Relaxed point defects in Li2ZnSnS4 (I-42m)

Each is one defect in a periodic cell, named by the atoms that it adds and removes. Nearby atoms may have rearranged, and its site needn't be the most stable one. Unless it was free, the lattice is the bulk crystal's, which may come from another functional.

Li in place of one Zn atom (Li33S64Sn16Zn15, charge -1), relaxed in r2SCAN:
128
Lattice="10.8474 10.8474 0 -10.8474 10.8474 0 0 10.8474 11.49" pbc="T T T"
Zn 0 5.397 0.001
Sn 2.714 8.127 0.006
Zn -5.444 10.845 0.002
Zn 0 10.844 0
Zn 5.443 10.844 0.001
Sn -2.714 13.559 0.007
Zn 0 16.291 -0.001
Zn 5.424 16.269 0.003
Sn -8.146 13.542 0.054
Sn -2.703 18.99 0.053
S -1.356 4.095 1.395
S -4.093 6.756 1.417
S 1.321 6.755 1.415
S -6.752 9.494 1.396
S -1.335 9.515 1.409
S 4.085 9.52 1.414
S -4.093 12.174 1.416
S 1.328 12.179 1.41
S 6.745 12.199 1.396
S -1.329 14.939 1.414
S 4.086 14.938 1.415
S -6.733 14.965 1.413
S -4.122 17.577 1.414
S 1.348 17.597 1.396
S -9.485 12.211 1.469
S -1.368 20.329 1.464
Li 0.004 2.724 2.842
Li -8.131 10.85 2.842
Li 8.132 10.851 2.84
Li -0.002 18.982 2.841
Li -2.708 5.423 2.865
Li 2.719 5.428 2.869
Li -5.426 8.141 2.865
Li -0.001 8.143 2.878
Li 5.427 8.137 2.869
Li -2.708 10.85 2.878
Li 2.709 10.854 2.879
Li -5.427 13.568 2.869
Li 0.002 13.562 2.878
Li 5.428 13.563 2.864
Li -2.718 16.278 2.869
Li 2.71 16.281 2.864
S -1.38 6.803 4.335
S -4.039 9.461 4.334
S 1.383 9.468 4.347
S -6.801 12.22 4.327
S -1.375 12.227 4.347
S 4.049 12.234 4.334
S -9.468 14.893 4.325
S -4.035 14.884 4.34
S 1.39 14.892 4.333
S 6.811 14.889 4.33
S -6.804 17.658 4.342
S -1.37 17.652 4.327
S 4.047 17.653 4.332
S -4.038 20.323 4.326
S 1.391 20.306 4.324
S -1.381 23.083 4.324
Zn -2.707 8.134 5.749
Zn -8.138 13.554 5.727
Zn 2.71 13.553 5.748
Sn -10.841 16.268 5.746
Sn -5.424 16.267 5.745
Sn -0.005 16.266 5.744
Sn 5.424 16.266 5.745
Zn -2.712 18.982 5.728
Zn 2.707 18.979 5.744
Sn -5.422 21.689 5.745
Sn 0 21.69 5.723
Sn 5.422 21.692 5.744
Zn -2.706 24.402 5.741
Sn 0 10.843 5.769
Zn -2.713 13.553 5.761
Zn -8.136 18.982 5.763
S -6.814 14.885 7.148
S -4.043 17.656 7.147
S -1.385 20.315 7.145
S 1.375 23.074 7.144
S -1.391 9.46 7.168
S -4.051 12.221 7.162
S 1.384 12.236 7.167
S -1.38 14.89 7.162
S 4.038 14.889 7.161
S 1.38 17.649 7.157
S -9.477 17.652 7.164
S 6.801 17.653 7.16
S -6.805 20.322 7.163
S 4.038 20.307 7.157
S -4.046 23.082 7.156
S -1.388 25.74 7.157
Li -5.423 13.57 8.622
Li -0.002 13.572 8.646
Li -8.129 16.278 8.622
Li -2.718 16.274 8.62
Li 2.71 16.271 8.627
Li 8.138 16.28 8.625
Li -5.425 18.983 8.622
Li 0 18.99 8.613
Li 5.426 18.989 8.626
Li -8.126 21.699 8.649
Li -2.709 21.702 8.614
Li 2.709 21.697 8.612
Li 8.126 21.701 8.647
Li -5.425 24.411 8.627
Li 0 24.41 8.613
Li 0.003 29.829 8.648
S -1.365 12.213 10.017
S -9.474 20.328 10.02
S 1.356 14.944 10.095
S -4.116 14.967 10.077
S -6.723 17.576 10.076
S -1.322 17.602 10.076
S 4.093 17.604 10.075
S 6.751 20.343 10.094
S -4.086 20.369 10.078
S 1.336 20.362 10.082
S -6.743 23.047 10.094
S -1.327 23.027 10.081
S 4.094 23.021 10.076
S -4.084 25.786 10.077
S 1.331 25.787 10.077
S -1.349 28.445 10.093
Sn -2.703 13.545 11.434
Sn -8.145 18.989 11.436
Li -0.003 10.845 11.486
Zn 5.424 16.268 11.488
Sn -2.715 18.975 11.485
Sn 2.715 24.406 11.485
